Relaxed structures: F-43m ZnTe(111)B on P-3m1 CaI2(0001)

4 cells of ZnTe(111)B on 4 of CaI2(0001), with [01-1] along [11-20]; the film is strained by +3.9% and +3.9% in the plane and −2.0% along its normal. The learned potential PET-MAD placed the film on the substrate, for up to three pairs of terminations. DFT then relaxed up to 6 Å on each side of the interface, with the rest of the substrate held and the rest of the film rigid, and the same atoms of each slab alone.

The interface (12 Ca, 24 I, 28 Te and 28 Zn atoms), relaxed in r2SCAN+rVV10:
92
Lattice="8.9453 0 0 -4.4726 7.7468 0 0 0 56" pbc="T T F"
I 2.234 1.289 7.059
I 6.707 1.289 7.059
I -0.002 5.162 7.059
I 4.471 5.162 7.059
Ca 2.233 3.868 8.825
Ca 6.705 3.868 8.825
Ca -0.004 7.742 8.825
Ca 4.469 7.742 8.825
I -0.001 2.583 10.602
I 4.472 2.583 10.602
I -2.237 6.456 10.602
I 2.236 6.456 10.602
I 2.236 1.291 14.066
I 6.709 1.291 14.066
I 0 5.165 14.066
I 4.473 5.165 14.066
Ca 0 0 15.846
Ca 4.473 0 15.846
Ca -2.236 3.873 15.846
Ca 2.236 3.873 15.846
I 0 2.582 17.625
I 4.473 2.582 17.625
I -2.236 6.456 17.625
I 2.236 6.456 17.625
I 0.008 5.149 20.951
I 2.233 1.269 21.069
I 6.728 1.268 21.069
I 4.48 5.162 21.068
Ca -2.168 3.892 22.776
Ca 2.184 3.892 22.778
Ca 0.008 7.66 22.779
Ca 4.481 7.731 22.899
I 4.482 2.566 24.475
I 0.008 2.605 24.594
I -2.195 6.42 24.594
I 2.213 6.42 24.595
Zn 4.508 2.559 27.269
Te -4.457 7.739 28.053
Te 4.488 0.087 28.204
Te 2.352 3.807 28.189
Te 6.64 3.816 28.201
Zn 0.039 5.141 28.876
Zn 2.121 1.197 29.108
Zn 6.862 1.205 29.107
Zn 4.497 5.313 29.107
Te 0.011 5.16 31.546
Te 2.243 1.284 31.724
Te 6.727 1.284 31.724
Te 4.484 5.166 31.723
Zn 0.012 2.578 32.463
Zn 4.485 2.578 32.463
Zn -2.224 6.451 32.463
Zn 2.249 6.451 32.463
Te 0.012 2.578 35.105
Te 4.485 2.578 35.105
Te -2.224 6.452 35.105
Te 2.248 6.452 35.105
Zn -2.224 3.869 35.905
Zn 2.249 3.869 35.905
Zn -4.46 7.742 35.905
Zn 0.012 7.742 35.905
Te -2.224 3.869 38.547
Te 2.248 3.869 38.547
Te -4.46 7.743 38.547
Te 0.012 7.743 38.547
Zn 2.249 1.287 39.347
Zn 6.721 1.287 39.347
Zn 0.012 5.16 39.347
Zn 4.485 5.16 39.347
Te 2.248 1.287 41.989
Te 6.721 1.287 41.989
Te 0.012 5.161 41.989
Te 4.485 5.161 41.989
Zn 0.012 2.578 42.789
Zn 4.485 2.578 42.789
Zn -2.224 6.451 42.789
Zn 2.249 6.451 42.789
Te 0.012 2.58 45.425
Te 4.482 2.58 45.426
Te -2.225 6.457 45.425
Te 2.248 6.456 45.436
Zn -2.225 3.874 46.19
Zn 0.018 0.004 46.259
Zn 4.479 0.004 46.259
Zn 2.247 3.868 46.26
Te 0.142 0.075 48.915
Te 4.347 0.074 48.914
Zn 6.717 1.105 48.938
Te 2.245 3.711 48.916
Te -2.227 3.872 48.872
Zn 0.172 5.254 48.939
Zn 4.317 5.254 48.935

The strained slab of F-43m ZnTe(111)B alone (28 Te and 28 Zn atoms), relaxed in r2SCAN+rVV10:
56
Lattice="8.9453 0 0 -4.4726 7.7468 0 0 0 34.56" pbc="T T F"
Te -4.446 7.735 6.772
Te -2.208 3.865 6.896
Te 2.248 3.871 6.893
Te 0.027 7.729 6.896
Zn 4.498 2.57 7.361
Zn 2.098 1.175 7.847
Zn 6.905 1.181 7.846
Zn 4.502 5.348 7.847
Zn 0.036 5.143 7.999
Te 2.249 1.28 10.502
Te 6.737 1.279 10.501
Te 4.492 5.166 10.503
Te 0.019 5.158 10.584
Zn 0.022 2.574 11.312
Zn 4.494 2.574 11.312
Zn -2.215 6.448 11.312
Zn 2.258 6.448 11.312
Te 0.021 2.575 13.954
Te 4.494 2.575 13.954
Te -2.215 6.448 13.954
Te 2.258 6.448 13.954
Zn -2.215 3.866 14.754
Zn 2.258 3.866 14.754
Zn -4.451 7.739 14.754
Zn 0.022 7.739 14.754
Te -2.215 3.866 17.396
Te 2.257 3.866 17.396
Te -4.451 7.739 17.396
Te 0.021 7.739 17.396
Zn 2.258 1.283 18.196
Zn 6.731 1.283 18.196
Zn 0.021 5.157 18.196
Zn 4.494 5.157 18.196
Te 2.257 1.284 20.838
Te 6.73 1.284 20.838
Te 0.021 5.157 20.838
Te 4.494 5.157 20.838
Zn 0.022 2.574 21.638
Zn 4.494 2.574 21.638
Zn -2.215 6.448 21.638
Zn 2.258 6.448 21.638
Te 0.021 2.577 24.274
Te 4.491 2.577 24.275
Te -2.216 6.453 24.275
Te 2.257 6.452 24.285
Zn -2.216 3.871 25.039
Zn 0.027 0.001 25.108
Zn 4.489 0 25.108
Zn 2.256 3.865 25.109
Te -2.218 3.868 27.721
Te 0.151 0.071 27.765
Te 4.356 0.07 27.763
Zn 6.726 1.102 27.787
Te 2.254 3.708 27.765
Zn 0.181 5.25 27.788
Zn 4.327 5.25 27.784

The interface (12 Ca, 24 I, 28 Te and 28 Zn atoms), relaxed in r2SCAN+rVV10:
92
Lattice="8.9453 0 0 -4.4726 7.7468 0 0 0 60.48" pbc="T T F"
I 2.234 1.289 7.508
I 6.707 1.289 7.508
I -0.002 5.162 7.508
I 4.471 5.162 7.508
Ca 2.233 3.868 9.274
Ca 6.705 3.868 9.274
Ca -0.004 7.742 9.274
Ca 4.469 7.742 9.274
I -0.001 2.583 11.051
I 4.472 2.583 11.051
I -2.237 6.456 11.051
I 2.236 6.456 11.051
I 2.236 1.291 14.516
I 6.709 1.291 14.516
I 0 5.165 14.516
I 4.473 5.165 14.516
Ca 0 0 16.295
Ca 4.473 0 16.295
Ca -2.236 3.873 16.295
Ca 2.236 3.873 16.295
I 0 2.582 18.074
I 4.473 2.582 18.074
I -2.236 6.456 18.074
I 2.236 6.456 18.074
I 2.075 1.208 21.53
I 6.544 1.196 21.503
I -0.151 5.086 21.506
I 4.299 5.083 21.503
Ca 6.542 3.787 23.245
Ca 2.07 3.791 23.294
Ca -0.163 7.659 23.292
Ca 4.298 7.656 23.286
I -0.19 2.5 25.045
I -2.411 6.348 25.042
I 2.064 6.367 25.047
I 4.325 2.506 25.052
Te 1.986 3.7 28.405
Te -0.29 7.638 28.407
Te 4.26 7.636 28.407
Zn 1.985 1.159 29.42
Zn 6.459 0.504 29.483
Zn 0.311 5.357 29.481
Zn 3.654 5.36 29.484
Te 1.968 1.153 32.05
Te 6.441 1.172 32.025
Te -0.286 5.016 32.019
Te 4.22 5.018 32.026
Zn -0.244 2.429 32.813
Zn 4.18 2.429 32.813
Zn -2.504 6.343 32.813
Zn 1.967 6.316 32.83
Te -0.277 2.447 35.461
Te 4.196 2.447 35.461
Te -2.513 6.321 35.461
Te 1.96 6.321 35.461
Zn 1.96 3.738 36.261
Zn 6.433 3.738 36.261
Zn -0.276 7.611 36.261
Zn 4.196 7.611 36.261
Te 1.96 3.738 38.903
Te 6.432 3.738 38.903
Te -0.277 7.612 38.903
Te 4.196 7.612 38.903
Zn 1.96 1.156 39.703
Zn 6.433 1.156 39.703
Zn -0.276 5.029 39.703
Zn 4.197 5.029 39.703
Te 1.96 1.156 42.345
Te 6.432 1.156 42.345
Te -0.277 5.03 42.345
Te 4.196 5.03 42.345
Zn -0.276 2.447 43.145
Zn 4.196 2.447 43.145
Zn -2.513 6.32 43.145
Zn 1.96 6.32 43.145
Te -0.277 2.447 45.787
Te 4.196 2.447 45.787
Te -2.513 6.321 45.787
Te 1.96 6.321 45.787
Zn 1.964 3.742 46.538
Zn 6.429 3.742 46.548
Zn -0.276 7.614 46.52
Zn 4.197 7.609 46.548
Te 2.041 3.788 49.225
Te 6.349 3.79 49.246
Te 4.2 7.512 49.245
Te -0.271 7.615 49.266
Zn 1.886 1.203 49.414
Zn 6.519 1.202 49.425
Zn -0.272 4.942 49.419
Zn 4.189 5.027 50.56
Te 4.061 4.974 52.969

The strained slab of F-43m ZnTe(111)B alone (28 Te and 28 Zn atoms), relaxed in r2SCAN+rVV10:
56
Lattice="8.9453 0 0 -4.4726 7.7468 0 0 0 38.4" pbc="T T F"
Te 1.957 3.684 6.919
Te -0.322 7.623 6.918
Te 4.229 7.619 6.919
Zn 1.956 1.144 7.943
Zn 6.428 0.486 8
Zn 0.288 5.346 8
Zn 3.623 5.346 8.003
Te 6.422 1.16 10.543
Te -0.302 5.008 10.542
Te 4.202 5.007 10.546
Te 1.949 1.143 10.576
Zn -0.263 2.42 11.337
Zn 4.165 2.418 11.338
Zn -2.521 6.333 11.338
Zn 1.951 6.306 11.355
Te -0.291 2.432 13.988
Te 4.182 2.432 13.988
Te -2.527 6.306 13.988
Te 1.945 6.306 13.988
Zn 1.946 3.723 14.787
Zn 6.418 3.723 14.787
Zn -0.291 7.596 14.787
Zn 4.182 7.596 14.787
Te 1.945 3.724 17.43
Te 6.418 3.724 17.43
Te -0.291 7.597 17.43
Te 4.182 7.597 17.43
Zn 1.946 1.141 18.229
Zn 6.418 1.141 18.229
Zn -0.291 5.014 18.229
Zn 4.182 5.014 18.229
Te 1.945 1.141 20.872
Te 6.418 1.141 20.872
Te -0.291 5.015 20.872
Te 4.182 5.015 20.872
Zn -0.291 2.432 21.671
Zn 4.182 2.432 21.671
Zn -2.527 6.305 21.671
Zn 1.946 6.305 21.671
Te -0.291 2.432 24.314
Te 4.182 2.432 24.314
Te -2.527 6.306 24.314
Te 1.945 6.306 24.314
Zn -0.29 7.599 25.047
Zn 1.95 3.727 25.065
Zn 6.415 3.727 25.075
Zn 4.183 7.594 25.075
Te 2.026 3.773 27.751
Te 6.335 3.775 27.773
Te 4.186 7.497 27.772
Te -0.285 7.6 27.793
Zn 1.871 1.188 27.941
Zn -0.287 4.927 27.946
Zn 6.505 1.187 27.952
Zn 4.175 5.012 29.087
Te 4.046 4.959 31.496
